Relaxed structures from a DFT study of Cu on Si's site at the Si core of the basal 30° Shockley partial in SiC (P63mc)

They can include metastable forms and reference structures, such as a clean host or a free molecule. Learned potentials proposed many of the starting structures, and made any amorphous part.

The defect in the dipole's cell (C448CuSi447, charge -1), relaxed in r2SCAN:
896
Lattice="19.1785 -20.1684 -0.681 18.2296 20.1684 0.7312 0 0 12.3107" pbc="T T T"
C 20.7 -0.313 0.026
Si 11.87 0.264 0.05
Si 17.15 0.311 0.04
Si 20.818 -2.2 0.144
C 15.398 -0.33 0.093
C 17.27 -17.956 0.18
Si 20.834 -17.333 0.188
C 20.887 -15.443 0.243
C 20.896 -5.356 0.248
Si 19.107 -4.729 0.234
C 19.05 -2.835 0.166
C 24.43 -2.82 0.204
Si 15.494 -2.219 0.198
Si 26.217 -2.1 0.221
C 15.553 -15.433 0.276
Si 19.112 -14.809 0.253
C 19.141 -12.914 0.287
C 24.501 -12.929 0.312
Si 15.584 -12.288 0.321
Si 20.925 -12.29 0.289
C 15.593 -10.402 0.324
C 20.932 -10.4 0.302
Si 17.369 -9.772 0.301
Si 22.713 -9.765 0.324
C 17.363 -7.879 0.286
C 22.705 -7.866 0.32
Si 15.583 -7.26 0.3
Si 20.919 -7.245 0.287
C 15.563 -5.375 0.275
Si 13.783 -4.756 0.314
Si 24.47 -4.699 0.287
C 13.743 -2.862 0.279
Si 10.25 -2.318 0.338
C 13.807 -12.901 0.361
C 10.257 -10.387 0.427
C 26.287 -10.407 0.384
Si 12.036 -9.774 0.375
Si 28.07 -9.77 0.449
C 12.033 -7.89 0.357
Si 10.253 -7.286 0.418
Si 26.283 -7.215 0.394
C 10.249 -5.413 0.422
C 26.276 -5.313 0.364
C 28.066 -7.861 0.474
Si 8.479 -4.785 0.496
Si 29.884 -4.698 0.54
C 8.486 -2.906 0.535
C 31.667 -5.352 0.589
C 29.922 -2.808 0.601
Si 4.997 -2.222 0.648
Si 8.667 0.247 0.591
C 3.218 -2.844 0.661
Si 31.727 -2.183 0.676
C 5.073 -0.328 0.746
C 31.829 -0.289 0.821
Si 3.324 0.312 0.772
Si 35.418 0.321 0.821
Si 30.04 0.359 0.843
C 3.425 2.202 0.868
Si 7.05 2.786 0.936
Si 33.736 2.845 0.946
C 8.848 2.114 0.989
C 30.19 2.246 1.006
C 7.09 4.683 0.994
Si 5.303 5.337 0.961
Si 7.112 7.859 1.039
Si 28.449 2.935 1.115
Si 10.699 5.295 1.122
Si 32.015 5.375 1.061
C 10.69 7.209 1.123
C 28.485 4.822 1.173
Si 26.708 5.42 1.243
C 26.708 7.303 1.237
Si 12.473 7.852 1.206
Si 28.487 7.906 1.173
C 12.464 9.751 1.215
Si 24.926 10.4 1.229
C 24.928 12.283 1.224
Si 12.469 12.924 1.243
C 24.986 2.26 1.328
C 12.498 4.682 1.26
C 23.176 4.758 1.332
Si 16.079 5.349 1.332
C 16.052 7.245 1.286
C 21.381 7.267 1.314
Si 17.828 7.876 1.307
Si 23.151 7.9 1.289
C 17.817 9.765 1.293
C 23.147 9.781 1.269
Si 14.248 10.39 1.261
Si 19.596 10.399 1.294
C 14.251 12.29 1.279
C 19.602 12.293 1.299
Si 17.826 12.915 1.306
Si 23.158 12.909 1.27
C 17.851 14.805 1.334
C 23.173 14.792 1.299
Si 16.077 15.439 1.331
Si 21.408 15.431 1.334
Si 25.083 0.351 1.446
C 14.342 2.189 1.428
C 19.706 2.215 1.442
Si 12.526 2.785 1.357
Si 17.921 2.836 1.437
Si 23.226 2.865 1.384
C 17.866 4.726 1.365
Si 21.404 5.373 1.351
C 16.13 17.333 1.387
Si 17.918 17.964 1.408
C 18.002 19.859 1.484
C 18.059 -0.322 1.587
C 23.327 -0.295 1.554
Si 14.456 0.298 1.606
Si 19.809 0.319 1.551
C 19.93 -17.959 1.712
Si 18.164 -17.329 1.728
C 16.394 -2.846 1.737
C 21.724 -2.826 1.706
Si 18.152 -2.211 1.694
Si 23.499 -2.178 1.696
C 12.665 -0.352 1.698
C 18.215 -15.439 1.786
Si 16.444 -14.806 1.815
Si 21.792 -14.816 1.792
C 16.471 -12.912 1.85
C 21.819 -12.917 1.825
Si 18.251 -12.29 1.831
Si 23.606 -12.295 1.849
C 18.26 -10.402 1.839
Si 20.039 -9.768 1.838
C 14.695 -7.879 1.848
C 20.031 -7.873 1.827
Si 18.249 -7.253 1.819
C 18.226 -5.365 1.785
C 23.577 -5.346 1.827
Si 16.443 -4.739 1.796
Si 21.782 -4.719 1.782
C 27.187 -2.742 1.832
Si 12.83 -2.234 1.81
Si 12.924 -12.273 1.911
C 12.929 -10.394 1.905
C 23.609 -10.399 1.869
Si 14.703 -9.77 1.866
Si 25.393 -9.762 1.914
C 25.386 -7.854 1.923
Si 12.914 -7.266 1.884
Si 23.596 -7.235 1.864
C 12.895 -5.378 1.869
Si 11.114 -4.758 1.945
Si 27.181 -4.658 1.908
Si 9.364 -9.775 1.976
C 9.362 -7.897 1.963
Si 7.589 -7.276 2.023
Si 28.962 -7.226 2.031
C 7.597 -5.4 2.045
C 28.968 -5.327 2.047
C 11.068 -2.831 1.952
Si 5.838 -4.75 2.104
Si 32.577 -4.72 2.148
Si 7.665 -2.259 2.116
Si 29.006 -2.147 2.125
C 5.876 -2.856 2.161
C 32.63 -2.825 2.207
Si 2.345 -2.209 2.21
C 7.827 -0.368 2.194
Si 34.425 -2.199 2.25
C 2.418 -0.314 2.288
C 34.517 -0.305 2.343
Si 0.663 0.318 2.307
Si 6.025 0.286 2.274
C 29.145 -0.259 2.399
Si 32.754 0.332 2.361
C 6.125 2.174 2.442
Si 4.343 2.819 2.425
C 32.842 2.222 2.477
Si 31.082 2.86 2.537
C 4.394 4.712 2.484
Si 9.782 2.726 2.62
C 9.792 4.644 2.625
C 31.125 4.753 2.604
Si 8.001 5.308 2.558
C 8.008 7.219 2.584
C 27.586 2.376 2.694
Si 29.369 5.426 2.683
C 29.379 7.304 2.703
Si 9.793 7.848 2.652
C 9.787 9.752 2.679
Si 11.569 10.392 2.744
Si 25.833 2.924 2.825
C 25.82 4.8 2.807
Si 13.397 5.328 2.802
C 13.376 7.229 2.761
C 24.04 7.287 2.825
Si 15.155 7.865 2.812
Si 25.817 7.904 2.78
C 15.143 9.758 2.806
C 20.485 9.772 2.832
C 25.814 9.78 2.761
Si 16.925 10.394 2.829
Si 22.262 10.403 2.812
C 11.568 12.298 2.768
C 16.93 12.291 2.84
C 22.266 12.292 2.812
Si 15.15 12.916 2.827
Si 20.494 12.915 2.838
C 11.608 2.135 2.899
C 15.192 4.713 2.872
C 20.527 4.736 2.903
Si 18.747 5.36 2.897
Si 24.051 5.4 2.852
C 18.72 7.255 2.854
Si 20.494 7.884 2.851
C 15.176 14.807 2.855
C 20.515 14.802 2.867
Si 18.746 15.436 2.882
C 18.793 17.33 2.937
C 25.933 -0.288 3.007
Si 27.575 0.555 3.04
C 17.039 2.205 2.985
C 22.357 2.23 2.95
Si 15.242 2.823 2.956
Si 20.581 2.846 2.967
C 15.406 -0.334 3.139
C 20.698 -0.312 3.115
Si 17.154 0.31 3.1
Si 22.448 0.333 3.067
C 19.049 -2.835 3.248
Si 20.816 -2.2 3.225
C 17.268 -17.956 3.256
Si 20.835 -17.333 3.263
C 20.888 -15.443 3.32
Si 19.113 -14.809 3.329
C 15.564 -5.375 3.35
C 20.895 -5.356 3.328
Si 19.106 -4.729 3.314
C 13.744 -2.867 3.336
C 24.426 -2.805 3.277
Si 15.494 -2.223 3.264
Si 26.203 -2.137 3.284
Si 11.794 0.254 3.298
C 15.552 -15.433 3.353
C 13.807 -12.902 3.438
C 19.141 -12.914 3.364
C 24.499 -12.926 3.39
Si 15.584 -12.288 3.397
Si 20.925 -12.29 3.366
C 15.593 -10.403 3.398
C 20.932 -10.4 3.38
Si 17.369 -9.772 3.378
Si 22.713 -9.765 3.402
C 12.033 -7.891 3.434
C 17.363 -7.879 3.363
C 22.704 -7.866 3.4
Si 15.584 -7.261 3.378
Si 20.919 -7.245 3.366
C 26.277 -5.305 3.442
Si 13.784 -4.758 3.386
Si 24.47 -4.698 3.362
C 10.256 -10.388 3.506
C 26.287 -10.407 3.462
Si 12.036 -9.774 3.451
Si 28.07 -9.77 3.527
Si 10.253 -7.287 3.486
Si 26.283 -7.213 3.471
C 10.248 -5.415 3.493
C 28.065 -7.86 3.553
Si 8.476 -4.791 3.584
Si 29.889 -4.697 3.611
C 8.474 -2.917 3.646
Si 10.23 -2.317 3.599
C 31.67 -5.35 3.665
C 3.219 -2.844 3.732
C 29.934 -2.8 3.665
Si 4.998 -2.222 3.716
Si 31.746 -2.19 3.749
C 5.082 -0.327 3.788
Si 3.328 0.311 3.828
Si 8.594 0.262 3.841
C 31.875 -0.296 3.889
Si 30.134 0.346 3.948
Si 35.414 0.321 3.898
C 3.428 2.201 3.942
Si 7.036 2.802 4.021
Si 33.734 2.845 4.021
Si 5.299 5.342 4.04
C 8.812 2.137 4.085
C 30.201 2.244 4.086
C 7.082 4.694 4.073
Si 32.015 5.374 4.137
Si 7.111 7.859 4.117
C 10.219 -0.507 4.161
Si 28.476 2.969 4.208
C 28.491 4.828 4.24
Si 10.701 5.296 4.197
C 10.691 7.21 4.2
C 12.504 4.687 4.332
Si 26.71 5.419 4.322
C 26.709 7.299 4.313
Si 12.473 7.852 4.283
Si 28.488 7.905 4.252
C 12.464 9.751 4.292
C 23.149 9.778 4.346
Si 14.248 10.39 4.338
Si 24.926 10.4 4.307
C 24.928 12.283 4.301
Si 12.47 12.924 4.321
Si 23.158 12.909 4.346
C 25.001 2.253 4.413
Si 12.539 2.795 4.429
C 17.865 4.724 4.444
C 23.183 4.754 4.41
Si 16.078 5.347 4.41
Si 21.407 5.371 4.429
C 16.052 7.244 4.364
C 21.384 7.265 4.392
Si 17.828 7.875 4.385
Si 23.155 7.896 4.367
C 17.817 9.765 4.371
Si 19.596 10.399 4.372
C 14.252 12.29 4.356
C 19.602 12.293 4.377
Si 17.826 12.915 4.384
C 17.85 14.805 4.412
C 23.173 14.793 4.372
Si 16.077 15.439 4.408
Si 21.409 15.431 4.409
Si 25.079 0.353 4.547
C 14.358 2.191 4.5
C 19.706 2.215 4.522
Si 17.919 2.834 4.516
Si 23.228 2.863 4.465
C 16.129 17.335 4.465
Si 17.918 17.964 4.486
C 23.347 -0.298 4.634
Si 19.804 0.32 4.635
C 17.999 19.859 4.564
C 18.045 -0.32 4.669
Si 14.539 0.297 4.669
C 19.934 -17.96 4.788
Si 18.167 -17.329 4.803
C 16.384 -2.842 4.817
C 21.731 -2.824 4.785
Si 18.146 -2.209 4.774
Si 23.505 -2.182 4.782
C 12.849 -0.367 4.755
C 18.217 -15.439 4.862
Si 16.446 -14.805 4.892
Si 21.789 -14.812 4.871
C 16.472 -12.911 4.927
C 21.817 -12.915 4.903
Si 18.251 -12.29 4.908
Si 23.606 -12.295 4.927
C 18.26 -10.401 4.916
C 23.61 -10.399 4.948
Si 14.707 -9.777 4.943
Si 20.038 -9.768 4.916
C 14.706 -7.893 4.925
C 20.029 -7.872 4.906
Si 18.247 -7.252 4.897
Si 23.597 -7.231 4.942
C 12.928 -5.418 4.946
C 18.222 -5.364 4.864
C 23.581 -5.338 4.905
Si 16.438 -4.737 4.875
Si 21.783 -4.718 4.86
C 27.205 -2.722 4.905
Si 12.875 -2.261 4.884
Si 12.923 -12.275 4.988
C 12.928 -10.396 4.983
Si 25.393 -9.761 4.992
C 9.364 -7.889 5.041
C 25.387 -7.852 5
Si 12.93 -7.286 4.962
Si 11.154 -4.838 5.019
Si 27.188 -4.654 4.984
C 11.168 -3.008 5.021
Si 9.365 -9.77 5.053
Si 7.587 -7.278 5.102
Si 28.964 -7.224 5.107
C 7.589 -5.404 5.125
C 28.974 -5.32 5.122
Si 5.828 -4.756 5.182
Si 32.577 -4.722 5.227
C 5.843 -2.869 5.24
Si 7.601 -2.251 5.198
Si 29.051 -2.159 5.207
C 32.63 -2.825 5.288
Si 2.353 -2.209 5.287
Si 34.428 -2.201 5.33
C 7.614 -0.358 5.294
C 2.439 -0.314 5.362
C 34.521 -0.306 5.425
Si 0.675 0.317 5.381
Si 5.928 0.302 5.365
Si 27.644 0.55 5.422
C 29.285 -0.293 5.503
Si 32.762 0.33 5.453
C 6.101 2.188 5.522
Si 4.332 2.831 5.505
C 32.847 2.221 5.556
Si 31.093 2.863 5.625
C 4.388 4.719 5.562
Si 8.003 5.309 5.635
Si 9.8 2.739 5.687
C 9.797 4.651 5.702
C 31.127 4.753 5.683
C 8.008 7.219 5.662
Si 9.793 7.847 5.729
C 27.628 2.369 5.786
Si 29.369 5.415 5.77
C 13.374 7.227 5.839
C 29.377 7.295 5.781
C 9.787 9.752 5.756
C 25.816 9.78 5.839
Si 11.569 10.392 5.821
C 11.568 12.298 5.845
C 10.245 -0.515 5.901
Si 25.86 2.917 5.916
C 25.831 4.792 5.885
Si 13.395 5.325 5.883
Si 24.058 5.395 5.932
C 18.722 7.255 5.931
C 24.045 7.283 5.904
Si 15.154 7.865 5.89
Si 20.496 7.884 5.928
Si 25.82 7.902 5.859
C 15.143 9.758 5.884
C 20.486 9.771 5.909
Si 16.925 10.394 5.907
Si 22.263 10.402 5.889
C 16.93 12.291 5.918
C 22.268 12.293 5.889
Si 15.151 12.916 5.904
Si 20.495 12.915 5.916
C 15.176 14.807 5.932
C 20.517 14.803 5.944
C 11.638 2.153 5.958
C 22.364 2.23 6.028
Si 15.238 2.822 6.037
Si 20.584 2.846 6.045
C 15.19 4.712 5.952
C 20.53 4.735 5.98
Si 18.749 5.359 5.974
Si 18.748 15.437 5.96
C 18.797 17.331 6.014
C 26.074 -0.243 6.111
C 17.036 2.206 6.067
C 15.397 -0.33 6.25
C 20.715 -0.31 6.192
Si 11.869 0.264 6.205
Si 17.149 0.311 6.198
Si 22.47 0.336 6.155
C 17.273 -17.956 6.332
Si 20.833 -17.333 6.343
C 19.054 -2.833 6.324
Si 20.823 -2.198 6.304
C 15.556 -15.432 6.429
C 20.887 -15.443 6.398
Si 19.112 -14.81 6.408
C 19.141 -12.914 6.442
Si 20.925 -12.29 6.444
C 17.362 -7.879 6.442
Si 20.919 -7.243 6.444
C 15.563 -5.375 6.43
C 20.897 -5.353 6.406
Si 19.107 -4.728 6.391
Si 24.48 -4.689 6.44
C 13.743 -2.862 6.434
C 24.452 -2.788 6.353
Si 15.494 -2.219 6.354
Si 26.244 -2.118 6.376
C 13.809 -12.9 6.514
C 24.502 -12.929 6.467
Si 15.586 -12.288 6.475
C 15.593 -10.402 6.479
C 20.932 -10.399 6.458
C 26.288 -10.407 6.539
Si 12.036 -9.774 6.53
Si 17.369 -9.771 6.457
Si 22.714 -9.764 6.48
C 12.033 -7.891 6.512
C 22.705 -7.864 6.477
Si 15.583 -7.26 6.456
Si 26.285 -7.212 6.548
C 26.282 -5.302 6.517
Si 13.783 -4.756 6.469
Si 10.25 -2.318 6.493
C 10.256 -10.387 6.582
Si 28.07 -9.77 6.604
C 28.066 -7.86 6.628
Si 10.253 -7.286 6.573
C 10.249 -5.413 6.578
C 31.671 -5.353 6.744
Si 8.479 -4.785 6.651
Si 29.891 -4.702 6.695
C 8.486 -2.906 6.69
Si 8.667 0.247 6.747
C 3.218 -2.844 6.816
C 29.938 -2.807 6.754
Si 4.997 -2.222 6.803
Si 31.75 -2.188 6.836
C 5.073 -0.328 6.901
Si 3.323 0.312 6.927
C 31.875 -0.294 6.984
Si 35.428 0.322 6.973
Si 30.123 0.356 7.044
C 3.424 2.202 7.023
C 8.847 2.114 7.144
Si 7.05 2.786 7.091
Si 33.742 2.848 7.099
C 7.09 4.683 7.149
Si 5.303 5.337 7.117
C 30.218 2.242 7.172
Si 32.02 5.377 7.216
Si 7.112 7.859 7.195
Si 28.489 2.922 7.31
C 28.49 4.799 7.325
Si 10.699 5.296 7.278
C 10.69 7.21 7.279
Si 28.488 7.907 7.328
C 12.498 4.683 7.416
Si 26.715 5.41 7.407
C 16.053 7.245 7.441
C 26.711 7.294 7.392
Si 12.473 7.852 7.361
Si 23.156 7.894 7.445
C 12.464 9.752 7.37
C 17.817 9.765 7.448
C 23.149 9.777 7.423
Si 14.248 10.389 7.416
Si 19.596 10.399 7.449
Si 24.926 10.399 7.385
C 14.252 12.29 7.434
C 24.928 12.282 7.379
Si 12.471 12.922 7.399
Si 23.158 12.909 7.425
C 25.014 2.267 7.492
Si 12.526 2.785 7.513
Si 23.234 2.864 7.546
C 17.866 4.726 7.52
C 23.186 4.754 7.488
Si 16.079 5.349 7.487
Si 21.409 5.371 7.507
C 21.385 7.265 7.47
Si 17.829 7.875 7.462
C 19.602 12.293 7.454
Si 17.826 12.915 7.461
C 17.852 14.805 7.489
C 23.173 14.792 7.455
Si 16.079 15.438 7.486
Si 21.408 15.431 7.489
C 16.133 17.333 7.541
Si 25.161 0.385 7.634
C 14.341 2.189 7.583
C 19.708 2.216 7.597
Si 17.921 2.836 7.592
Si 17.921 17.964 7.562
C 18.008 19.859 7.636
C 18.062 -0.321 7.742
C 23.403 -0.286 7.71
Si 19.814 0.321 7.71
Si 14.454 0.298 7.762
C 19.931 -17.96 7.867
Si 18.165 -17.33 7.884
C 18.216 -15.44 7.941
Si 21.792 -14.816 7.948
C 18.226 -5.364 7.941
Si 21.788 -4.714 7.937
C 16.395 -2.846 7.893
C 21.742 -2.817 7.861
Si 18.154 -2.209 7.85
Si 23.523 -2.174 7.862
C 12.664 -0.352 7.853
Si 16.445 -14.806 7.971
C 16.472 -12.912 8.005
C 21.819 -12.917 7.981
Si 18.251 -12.29 7.986
Si 23.606 -12.295 8.004
C 18.26 -10.402 7.994
C 23.61 -10.399 8.024
Si 14.703 -9.77 8.021
Si 20.039 -9.768 7.994
C 14.695 -7.879 8.003
C 20.03 -7.872 7.983
Si 12.914 -7.266 8.039
Si 18.249 -7.252 7.974
Si 23.599 -7.229 8.018
C 12.894 -5.379 8.024
C 23.584 -5.334 7.979
Si 16.443 -4.739 7.952
C 27.2 -2.731 7.991
Si 12.829 -2.234 7.965
Si 12.925 -12.273 8.064
C 12.929 -10.394 8.06
Si 9.364 -9.775 8.131
Si 25.394 -9.761 8.069
C 9.362 -7.897 8.118
C 25.388 -7.851 8.076
Si 11.114 -4.758 8.1
Si 27.188 -4.659 8.066
C 11.067 -2.832 8.107
Si 7.589 -7.276 8.178
Si 28.963 -7.229 8.185
C 7.597 -5.4 8.2
C 28.971 -5.33 8.199
Si 5.837 -4.75 8.259
Si 32.58 -4.724 8.306
C 5.875 -2.856 8.316
Si 7.665 -2.259 8.272
Si 29.031 -2.158 8.287
C 7.826 -0.368 8.35
C 32.639 -2.83 8.365
Si 2.345 -2.209 8.366
Si 34.434 -2.201 8.407
C 2.419 -0.314 8.443
Si 6.025 0.286 8.43
C 29.196 -0.267 8.543
C 34.544 -0.306 8.497
Si 0.665 0.318 8.463
Si 32.793 0.333 8.52
C 6.125 2.174 8.597
C 32.859 2.224 8.632
Si 4.343 2.819 8.58
C 4.394 4.712 8.639
Si 31.105 2.869 8.709
Si 8.001 5.308 8.713
C 8.008 7.219 8.739
Si 9.782 2.726 8.775
C 9.792 4.644 8.78
C 31.133 4.759 8.758
Si 29.375 5.426 8.841
Si 9.793 7.848 8.807
C 9.787 9.752 8.833
C 27.613 2.35 8.875
C 13.376 7.229 8.916
C 29.381 7.305 8.851
Si 25.82 7.902 8.937
C 25.815 9.779 8.915
Si 11.569 10.391 8.899
C 11.569 12.297 8.923
Si 25.846 2.917 9.017
C 15.192 4.713 9.027
C 25.83 4.791 8.968
Si 13.397 5.328 8.957
Si 24.057 5.396 9.014
C 18.721 7.255 9.008
C 24.044 7.283 8.983
Si 15.155 7.865 8.967
Si 20.494 7.884 9.005
C 15.144 9.758 8.961
C 20.485 9.771 8.986
Si 16.925 10.394 8.984
Si 22.262 10.403 8.966
C 16.931 12.29 8.995
C 22.266 12.292 8.966
Si 15.152 12.915 8.982
Si 20.494 12.915 8.993
C 15.178 14.806 9.01
C 20.515 14.802 9.022
Si 18.746 15.436 9.038
C 11.608 2.135 9.054
C 17.038 2.206 9.139
C 22.361 2.231 9.102
Si 15.242 2.823 9.111
Si 20.583 2.846 9.12
C 20.528 4.736 9.057
Si 18.748 5.36 9.051
C 18.793 17.33 9.093
C 26.045 -0.261 9.239
Si 22.477 0.336 9.229
Si 27.688 0.55 9.206
C 15.405 -0.334 9.293
C 20.716 -0.309 9.261
Si 17.153 0.31 9.254
C 17.272 -17.957 9.414
Si 20.835 -17.334 9.419
C 19.055 -2.832 9.401
C 24.448 -2.794 9.436
Si 15.494 -2.222 9.418
Si 20.825 -2.197 9.381
C 15.554 -15.433 9.51
C 20.888 -15.443 9.476
Si 19.112 -14.81 9.486
C 19.141 -12.914 9.519
C 24.499 -12.926 9.545
Si 20.925 -12.291 9.521
C 20.932 -10.4 9.535
Si 17.369 -9.772 9.534
C 17.362 -7.879 9.518
Si 15.584 -7.261 9.533
Si 20.92 -7.243 9.52
C 15.564 -5.375 9.505
C 20.898 -5.353 9.481
Si 13.784 -4.758 9.542
Si 19.108 -4.727 9.468
Si 24.479 -4.693 9.521
C 13.743 -2.867 9.491
Si 26.239 -2.143 9.479
Si 11.793 0.254 9.454
C 13.807 -12.9 9.593
Si 15.584 -12.288 9.552
C 15.593 -10.402 9.554
C 26.287 -10.407 9.617
Si 12.037 -9.774 9.606
Si 22.714 -9.764 9.556
C 12.033 -7.891 9.589
C 22.705 -7.865 9.552
Si 10.253 -7.287 9.641
Si 26.284 -7.214 9.626
C 10.248 -5.415 9.648
C 26.28 -5.308 9.595
C 10.257 -10.388 9.661
Si 28.07 -9.77 9.682
C 28.066 -7.861 9.707
Si 8.476 -4.791 9.74
C 31.672 -5.356 9.821
Si 29.891 -4.706 9.766
C 8.474 -2.917 9.801
C 29.939 -2.822 9.813
Si 10.229 -2.317 9.754
C 3.219 -2.844 9.888
Si 4.998 -2.222 9.872
Si 31.748 -2.189 9.904
C 5.082 -0.327 9.944
C 31.912 -0.297 10.025
Si 3.328 0.311 9.984
Si 8.594 0.262 9.996
Si 35.42 0.32 10.059
Si 30.177 0.351 10.113
C 3.427 2.201 10.098
C 8.812 2.138 10.24
C 30.222 2.252 10.24
Si 7.036 2.802 10.176
Si 33.739 2.845 10.182
C 7.082 4.693 10.229
Si 5.299 5.342 10.195
C 10.219 -0.507 10.316
Si 32.016 5.376 10.296
Si 7.111 7.859 10.272
Si 28.483 2.962 10.413
C 28.499 4.838 10.381
Si 10.701 5.296 10.352
C 10.691 7.209 10.355
Si 12.473 7.851 10.438
Si 28.488 7.904 10.405
C 12.465 9.751 10.448
C 12.504 4.687 10.487
Si 26.715 5.418 10.488
C 16.052 7.244 10.519
C 21.382 7.267 10.546
C 26.709 7.302 10.469
Si 17.828 7.875 10.54
Si 23.153 7.899 10.522
C 17.817 9.765 10.526
C 23.148 9.78 10.5
Si 14.248 10.389 10.493
Si 19.596 10.399 10.526
Si 24.926 10.4 10.461
C 14.253 12.288 10.511
C 19.602 12.293 10.532
C 24.928 12.283 10.455
Si 12.471 12.921 10.477
Si 17.826 12.915 10.539
Si 23.158 12.909 10.5
C 23.173 14.793 10.527
C 24.987 2.261 10.573
Si 12.539 2.795 10.584
Si 23.227 2.866 10.624
C 17.864 4.725 10.598
C 23.177 4.758 10.566
Si 16.078 5.347 10.565
Si 21.405 5.374 10.583
C 17.851 14.805 10.568
Si 16.078 15.439 10.565
Si 21.408 15.431 10.565
C 16.13 17.334 10.623
Si 17.919 17.964 10.643
C 14.358 2.191 10.655
C 19.704 2.215 10.673
Si 17.919 2.834 10.669
C 18.003 19.859 10.722
C 18.045 -0.32 10.818
C 23.36 -0.292 10.78
Si 14.539 0.297 10.824
Si 19.805 0.319 10.782
Si 25.123 0.362 10.785
C 19.934 -17.96 10.945
C 21.735 -2.822 10.937
Si 18.147 -2.209 10.926
Si 23.513 -2.176 10.947
C 12.849 -0.367 10.91
Si 18.167 -17.33 10.962
C 18.216 -15.44 11.019
Si 16.445 -14.805 11.049
Si 21.788 -14.812 11.026
C 18.223 -5.364 11.017
Si 16.438 -4.737 11.029
Si 21.786 -4.716 11.014
C 16.384 -2.842 10.97
Si 12.875 -2.261 11.039
C 16.471 -12.911 11.083
C 21.817 -12.915 11.059
Si 12.922 -12.275 11.144
Si 18.251 -12.29 11.064
Si 23.605 -12.295 11.082
C 12.929 -10.394 11.138
C 18.26 -10.401 11.072
C 23.609 -10.4 11.102
Si 14.707 -9.777 11.099
Si 20.038 -9.768 11.071
Si 25.393 -9.762 11.147
C 14.706 -7.892 11.081
C 20.03 -7.872 11.06
Si 12.931 -7.286 11.117
Si 18.247 -7.252 11.051
Si 23.598 -7.233 11.095
C 12.928 -5.418 11.101
C 23.581 -5.343 11.055
Si 27.183 -4.659 11.147
C 27.198 -2.747 11.071
Si 9.365 -9.771 11.208
C 9.364 -7.889 11.196
C 25.387 -7.854 11.154
Si 11.154 -4.838 11.174
C 11.168 -3.008 11.177
Si 7.588 -7.278 11.257
Si 28.963 -7.226 11.264
C 7.589 -5.404 11.281
C 28.972 -5.326 11.278
Si 5.828 -4.756 11.337
Si 29.039 -2.157 11.346
Si 32.575 -4.721 11.384
C 5.843 -2.869 11.396
C 32.625 -2.825 11.446
Si 7.601 -2.252 11.353
Si 2.353 -2.209 11.444
C 7.614 -0.358 11.45
Si 34.423 -2.2 11.488
C 2.438 -0.314 11.519
C 29.318 -0.346 11.546
Si 0.674 0.317 11.54
Si 5.928 0.302 11.521
C 34.518 -0.306 11.584
Si 32.755 0.328 11.61
Cu 27.62 0.544 11.672
C 6.101 2.188 11.677
C 32.847 2.22 11.715
Si 4.332 2.831 11.661
C 4.388 4.719 11.717
Si 9.801 2.739 11.843
Si 31.09 2.863 11.784
C 31.126 4.755 11.84
Si 8.003 5.309 11.79
C 8.008 7.219 11.817
C 27.591 2.485 11.913
C 9.797 4.651 11.857
Si 29.365 5.417 11.923
C 29.378 7.3 11.936
Si 9.793 7.847 11.885
C 9.787 9.751 11.911
C 25.805 4.819 12.043
Si 13.395 5.325 12.038
C 13.374 7.227 11.995
Si 15.154 7.864 12.045
Si 25.816 7.905 12.014
C 15.143 9.757 12.039
C 25.815 9.783 11.993
Si 11.569 10.391 11.977
Si 22.262 10.404 12.044
C 11.569 12.296 12.001
C 22.267 12.294 12.044
C 10.245 -0.515 12.056
C 11.639 2.153 12.114
Si 25.859 2.93 12.07
C 15.19 4.712 12.108
C 20.526 4.737 12.134
Si 18.747 5.36 12.129
Si 24.048 5.408 12.088
C 18.72 7.256 12.086
C 24.035 7.295 12.059
Si 20.494 7.885 12.083
C 20.485 9.772 12.064
Si 16.925 10.394 12.062
C 16.93 12.291 12.073
Si 15.15 12.916 12.06
Si 20.495 12.916 12.071
C 15.175 14.807 12.088
C 20.517 14.803 12.1
Si 18.748 15.437 12.116
C 17.037 2.206 12.221
C 22.352 2.23 12.179
Si 15.239 2.822 12.192
Si 20.58 2.846 12.198
C 18.797 17.331 12.171
C 25.94 -0.305 12.311
Si 22.453 0.331 12.3
